Relaxed structures from a DFT study of the etch step NF3(g) → F (on 1 Ru) + NF2 (on 1 Ru) (NF3 breaking its N-F bond) on bare RuAl(110)

They can include metastable forms and reference structures, such as a clean host or a free molecule. Learned potentials proposed many of the starting structures, and made any amorphous part.

A slab (Al32F3NRu32, net moment 0.1 μB), relaxed in r2SCAN+rVV10 with the first 32 atoms held:
68
Lattice="11.9071 0 0 -5.9535 8.4196 0 0 0 22.5" pbc="T T F"
Al 1.488 0 6
Al 4.465 0 6
Al 7.442 0 6
Al 10.419 0 6
Ru 0 2.105 6
Ru 2.977 2.105 6
Ru 5.954 2.105 6
Ru 8.93 2.105 6
Al -1.488 4.21 6
Al 1.488 4.21 6
Al 4.465 4.21 6
Al 7.442 4.21 6
Ru -2.977 6.315 6
Ru 0 6.315 6
Ru 2.977 6.315 6
Ru 5.954 6.315 6
Ru 0 0 8.105
Ru 2.977 0 8.105
Ru 5.954 0 8.105
Ru 8.93 0 8.105
Al -1.488 2.105 8.105
Al 1.488 2.105 8.105
Al 4.465 2.105 8.105
Al 7.442 2.105 8.105
Ru -2.977 4.21 8.105
Ru 0 4.21 8.105
Ru 2.977 4.21 8.105
Ru 5.954 4.21 8.105
Al -4.465 6.315 8.105
Al -1.488 6.315 8.105
Al 1.488 6.315 8.105
Al 4.465 6.315 8.105
Al 1.491 0 10.179
Al 4.464 0 10.186
Al 7.446 0 10.213
Al 10.411 0 10.211
Ru 0.005 2.098 10.191
Ru 2.976 2.105 10.195
Ru 5.948 2.099 10.191
Ru 8.931 2.099 10.2
Al -1.483 4.207 10.187
Al 1.483 4.213 10.188
Al 4.471 4.213 10.187
Al 7.436 4.207 10.189
Ru -2.977 6.314 10.194
Ru -0.005 6.321 10.19
Ru 2.978 6.32 10.199
Ru 5.959 6.321 10.192
Ru 0.042 0.001 12.286
Ru 2.968 0.001 12.29
Ru 5.916 0.001 12.292
Al -1.479 2.094 12.272
Al 1.491 2.121 12.287
Al 4.462 2.111 12.287
Al 7.436 2.104 12.266
Ru -2.973 4.211 12.278
Ru -0.004 4.21 12.291
Ru 2.981 4.209 12.278
Ru 5.95 4.209 12.292
Al -1.491 6.309 12.286
Al 1.483 6.314 12.264
Al 4.474 6.325 12.272
Al 7.444 6.3 12.286
Ru 8.917 0.001 12.46
N 2.872 8.412 14.469
F 1.565 8.38 15.101
F 9.377 1.084 15.191
F 3.473 7.342 15.185
